Relaxed point defects in TiNb2NiCo2Si3 (Pnma)

Each is one defect in a periodic cell, named by the atoms that it adds and removes. Nearby atoms may have rearranged, and its site needn't be the most stable one. Unless it was free, the lattice is the bulk crystal's, which may come from another functional.

One Ti vacancy (Co16Nb16Ni8Si24Ti7), relaxed in r2SCAN:
71
Lattice="-6.1882 0 6.9932 6.1882 0 6.9932 0 10.9025 0" pbc="T T T"
Nb 0.125 6.382 1.246
Nb 0.125 9.971 1.246
Si 1.322 0.982 2.552
Si 1.322 4.469 2.552
Si 1.403 8.177 2.742
Co -0.891 0.863 3.065
Co -0.891 4.589 3.065
Ni -0.893 8.177 3.082
Ni 0.898 2.726 3.917
Co 0.866 6.323 3.929
Co 0.866 10.031 3.929
Si -1.392 2.726 4.256
Si -1.406 6.353 4.35
Si -1.406 10 4.35
Nb 2.926 0.917 4.715
Nb 2.926 4.534 4.715
Nb -3.24 0.94 4.766
Nb -3.24 4.511 4.766
Ti -3.193 8.177 4.773
Ti 2.997 8.177 4.796
Nb -0.132 0.921 5.742
Nb -0.132 4.53 5.742
Ti -0.101 8.177 5.699
Si -4.491 6.38 6.133
Si 1.69 6.35 6.14
Si -4.491 9.974 6.133
Si 1.69 10.003 6.14
Si 1.7 2.726 6.219
Si -4.562 2.726 6.367
Co 3.947 6.326 6.548
Co -2.224 6.357 6.539
Co -2.224 9.996 6.539
Co 3.947 10.028 6.548
Ni -2.223 2.726 6.581
Ni 3.993 2.726 6.583
Co -3.929 0.849 7.422
Co 2.254 0.899 7.445
Co -3.929 4.602 7.422
Co 2.254 4.552 7.445
Ni -3.978 8.177 7.42
Ni 2.192 8.177 7.407
Si 4.477 8.177 7.745
Si -1.683 0.908 7.843
Si -1.683 4.543 7.843
Si -1.69 8.177 7.78
Si 4.566 0.967 7.879
Si 4.566 4.484 7.879
Nb 0.134 6.359 8.249
Nb 0.134 9.994 8.249
Ti 0.108 2.726 8.275
Ti -2.989 2.726 9.189
Ti 3.193 2.726 9.212
Nb -2.983 6.336 9.238
Nb 3.229 6.344 9.219
Nb -2.983 10.018 9.238
Nb 3.229 10.01 9.219
Si 1.4 0.915 9.643
Si 1.4 4.537 9.643
Si 1.406 8.177 9.719
Co -0.867 0.896 10.045
Co -0.867 4.555 10.045
Ni -0.896 8.177 10.078
Ni 0.882 2.726 10.921
Co 0.852 6.339 10.939
Co 0.852 10.015 10.939
Si -1.413 2.726 11.27
Si -1.415 6.353 11.346
Si -1.415 10.001 11.346
Nb -0.127 0.895 12.729
Nb -0.127 4.556 12.729
Ti -0.111 8.177 12.694

One Nb vacancy (Co16Nb15Ni8Si24Ti8, net moment 0.2 μB), relaxed in r2SCAN:
71
Lattice="-6.1882 0 6.9932 6.1882 0 6.9932 0 10.9025 0" pbc="T T T"
Nb 0.125 10.03 1.25
Ti 0.089 2.702 1.283
Si 1.291 4.646 2.535
Si 1.342 8.112 2.633
Si 1.4 0.914 2.665
Co -0.863 0.893 3.049
Co -0.89 4.514 3.054
Ni -0.893 8.19 3.067
Ni 0.893 2.762 3.891
Co 0.864 9.984 3.928
Co 0.886 6.352 3.967
Si -1.413 2.729 4.272
Si -1.377 6.357 4.325
Si -1.403 9.982 4.343
Nb -3.225 0.907 4.747
Nb 2.923 4.545 4.712
Ti 2.956 8.181 4.746
Nb 2.958 0.916 4.759
Nb -3.231 4.572 4.766
Ti -3.2 8.143 4.804
Nb -0.13 0.91 5.728
Nb -0.13 4.548 5.744
Ti -0.099 8.167 5.703
Si 1.709 6.36 6.149
Si -4.485 10.008 6.147
Si 1.691 9.987 6.138
Si -4.497 2.704 6.214
Si 1.693 2.735 6.221
Si -4.529 6.356 6.252
Co -2.241 6.345 6.536
Co -2.214 10.03 6.538
Co 3.947 9.996 6.547
Ni -2.198 2.717 6.573
Ni 3.977 2.753 6.582
Co 3.975 6.357 6.561
Co 2.222 0.895 7.44
Co -3.944 4.526 7.425
Co 2.258 4.56 7.445
Ni -3.966 8.202 7.395
Ni 2.228 8.177 7.407
Co -3.949 0.898 7.453
Si 4.469 0.913 7.834
Si -1.68 4.541 7.839
Si 4.591 8.124 7.799
Si -1.688 8.182 7.756
Si -1.69 0.913 7.861
Si 4.596 4.623 7.873
Ti 0.109 2.725 8.279
Nb 0.139 6.367 8.25
Nb 0.138 9.99 8.25
Ti -3.027 2.762 9.202
Ti 3.199 2.763 9.185
Nb -2.962 6.346 9.222
Nb 3.226 6.361 9.236
Nb -2.987 9.975 9.234
Nb 3.231 9.965 9.221
Si 1.414 0.908 9.637
Si 1.398 4.553 9.648
Si 1.403 8.171 9.732
Co -0.855 0.894 10.044
Co -0.868 4.563 10.048
Ni -0.9 8.171 10.073
Ni 0.883 2.73 10.902
Co 0.855 10.005 10.945
Co 0.851 6.352 10.979
Si -1.419 2.729 11.258
Si -1.419 9.993 11.334
Si -1.413 6.361 11.361
Nb -0.146 0.911 12.727
Nb -0.131 4.51 12.723
Ti -0.104 8.22 12.686

One Co vacancy (Co15Nb16Ni8Si24Ti8), relaxed in r2SCAN:
71
Lattice="-6.1882 0 6.9932 6.1882 0 6.9932 0 10.9025 0" pbc="T T T"
Nb 0.138 6.355 1.249
Ti 0.119 2.758 1.301
Nb 0.141 9.965 1.268
Si 1.397 0.903 2.657
Si 1.369 4.633 2.733
Si 1.373 8.094 2.77
Co -0.893 4.512 3.039
Co -0.854 0.895 3.054
Ni -0.929 8.211 3.061
Ni 0.886 2.745 3.92
Co 0.853 9.957 3.954
Si -1.417 2.712 4.283
Si -1.328 6.361 4.294
Si -1.416 10.004 4.345
Nb -3.239 0.909 4.752
Nb 2.96 0.911 4.751
Nb 2.986 4.515 4.794
Nb -3.219 4.563 4.752
Ti -3.185 8.157 4.778
Ti 3.025 8.213 4.813
Nb -0.136 0.907 5.736
Nb -0.124 4.57 5.707
Ti -0.107 8.182 5.701
Si -4.498 6.36 6.148
Si 1.703 6.359 6.139
Si -4.497 9.992 6.145
Si 1.685 10 6.148
Si -4.497 2.729 6.224
Si 1.685 2.718 6.225
Co -2.236 6.353 6.535
Co -2.232 10.009 6.541
Co 3.952 10.017 6.539
Ni -2.201 2.726 6.575
Ni 3.986 2.713 6.578
Co 3.959 6.346 6.551
Co 2.243 0.893 7.444
Co 2.234 4.548 7.443
Ni -3.978 8.179 7.406
Ni 2.207 8.182 7.411
Co -3.946 0.896 7.452
Co -3.955 4.554 7.452
Si 4.493 4.531 7.837
Si -1.685 4.551 7.824
Si -1.687 8.177 7.76
Si 4.496 8.186 7.761
Si -1.688 0.91 7.85
Si 4.523 0.911 7.851
Nb 0.143 6.36 8.245
Nb 0.133 9.986 8.249
Ti 0.1 2.738 8.274
Ti -3.015 2.747 9.189
Ti 3.198 2.716 9.205
Nb -2.979 6.363 9.222
Nb 3.239 6.362 9.233
Nb -2.973 9.984 9.227
Nb 3.22 10.011 9.227
Si 1.395 0.913 9.638
Si 1.408 4.544 9.642
Si 1.41 8.175 9.72
Co -0.858 0.894 10.038
Co -0.86 4.562 10.03
Ni -0.886 8.176 10.069
Ni 0.89 2.732 10.907
Co 0.855 6.346 10.94
Co 0.863 10.007 10.938
Si -1.403 2.724 11.244
Si -1.422 6.361 11.33
Si -1.396 9.998 11.33
Nb -0.13 0.912 12.731
Nb -0.136 4.546 12.73
Ti -0.102 8.172 12.703

One Ni vacancy (Co16Nb16Ni7Si24Ti8), relaxed in r2SCAN:
71
Lattice="-6.1882 0 6.9932 6.1882 0 6.9932 0 10.9025 0" pbc="T T T"
Ti 0.094 2.726 1.306
Nb 0.153 6.325 1.27
Nb 0.153 10.028 1.27
Si 1.365 1.014 2.738
Si 1.365 4.437 2.738
Si 1.405 8.177 2.731
Co -0.903 0.847 3.024
Co -0.903 4.605 3.024
Ni -0.881 8.177 3.085
Co 0.853 6.317 3.948
Co 0.853 10.037 3.948
Si -1.302 2.726 4.188
Si -1.413 6.37 4.363
Si -1.413 9.984 4.363
Nb -3.215 0.934 4.75
Nb -3.215 4.518 4.75
Nb 2.983 0.901 4.783
Nb 2.983 4.55 4.783
Ti -3.208 8.177 4.775
Ti 2.991 8.177 4.782
Nb -0.116 0.961 5.697
Nb -0.116 4.49 5.697
Ti -0.106 8.177 5.712
Si -4.49 6.356 6.141
Si 1.682 6.365 6.14
Si -4.49 9.998 6.141
Si 1.682 9.989 6.14
Si -4.503 2.726 6.237
Si 1.714 2.726 6.224
Co -2.23 6.344 6.547
Co 3.956 6.358 6.539
Co -2.23 10.01 6.547
Co 3.956 9.995 6.539
Ni -2.215 2.726 6.567
Ni 4 2.726 6.591
Co 2.234 0.88 7.444
Co 2.234 4.571 7.444
Ni -3.976 8.177 7.409
Ni 2.216 8.177 7.406
Co -3.95 0.889 7.456
Co -3.95 4.562 7.456
Si -1.677 0.916 7.822
Si 4.491 0.895 7.831
Si -1.677 4.535 7.822
Si 4.491 4.556 7.831
Si -1.694 8.177 7.777
Si 4.528 8.177 7.774
Nb 0.134 6.357 8.245
Nb 0.134 9.997 8.245
Ti 0.116 2.726 8.276
Ti -3.008 2.726 9.185
Ti 3.204 2.726 9.204
Nb -2.981 6.332 9.226
Nb 3.226 6.376 9.232
Nb -2.981 10.022 9.226
Nb 3.226 9.978 9.232
Si 1.411 0.909 9.641
Si 1.411 4.542 9.641
Si 1.398 8.177 9.716
Co -0.853 0.895 10.03
Co -0.853 4.557 10.03
Ni -0.888 8.177 10.068
Ni 0.885 2.726 10.907
Co 0.859 6.342 10.94
Co 0.859 10.012 10.94
Si -1.416 2.726 11.248
Si -1.404 6.361 11.329
Si -1.404 9.992 11.329
Nb -0.129 0.91 12.729
Nb -0.129 4.541 12.729
Ti -0.101 8.177 12.7

One Si vacancy (Co16Nb16Ni8Si23Ti8), relaxed in r2SCAN:
71
Lattice="-6.1882 0 6.9932 6.1882 0 6.9932 0 10.9025 0" pbc="T T T"
Nb 0.138 6.362 1.247
Ti 0.102 2.73 1.289
Nb 0.131 9.978 1.259
Si 1.402 0.907 2.645
Si 1.418 4.554 2.654
Si 1.439 8.159 2.744
Co -0.858 0.891 3.044
Co -0.851 4.564 3.042
Ni -0.872 8.168 3.081
Ni 0.895 2.731 3.914
Co 0.874 6.346 3.949
Co 0.868 10.003 3.943
Si -1.404 2.725 4.262
Si -1.397 9.991 4.345
Si -1.401 6.361 4.354
Nb 2.977 0.911 4.747
Nb -3.231 0.905 4.77
Nb -3.217 4.536 4.755
Nb 2.994 4.555 4.773
Ti -3.195 8.19 4.781
Ti 3.043 8.154 4.838
Nb -0.134 0.914 5.738
Nb -0.132 4.537 5.739
Ti -0.101 8.18 5.714
Si -4.468 6.365 6.143
Si 1.688 6.354 6.132
Si -4.528 9.97 6.141
Si 1.684 9.995 6.145
Si 1.689 2.726 6.226
Si -4.545 2.755 6.206
Co 3.923 6.338 6.541
Co -2.247 10.005 6.543
Co 3.945 10.002 6.531
Ni -2.225 2.722 6.577
Ni 3.981 2.729 6.573
Co -2.232 6.348 6.569
Co -3.957 0.898 7.436
Co 2.237 0.893 7.443
Co -3.971 4.563 7.443
Ni -3.983 8.168 7.423
Ni 2.201 8.175 7.419
Co 2.225 4.552 7.461
Si 4.505 8.167 7.737
Si -1.691 0.909 7.836
Si 4.499 0.906 7.839
Si -1.703 4.542 7.826
Si 4.497 4.546 7.832
Si -1.695 8.172 7.763
Ti 0.089 2.743 8.301
Nb 0.15 6.36 8.257
Nb 0.124 9.976 8.259
Ti -2.999 2.715 9.195
Ti 3.193 2.736 9.2
Nb 3.221 6.36 9.239
Nb -2.957 9.993 9.231
Nb 3.233 9.983 9.23
Nb -2.847 6.331 9.339
Si 1.407 0.906 9.636
Si 1.389 4.539 9.655
Si 1.393 8.175 9.725
Co -0.856 0.903 10.038
Co -0.931 4.697 10.063
Ni -0.915 8.087 10.074
Ni 0.903 2.715 10.92
Co 0.872 10.014 10.942
Co 0.846 6.343 10.954
Si -1.384 2.76 11.233
Si -1.381 9.962 11.316
Nb -0.203 4.724 12.631
Ti -0.149 8.021 12.607
Nb -0.139 0.907 12.724
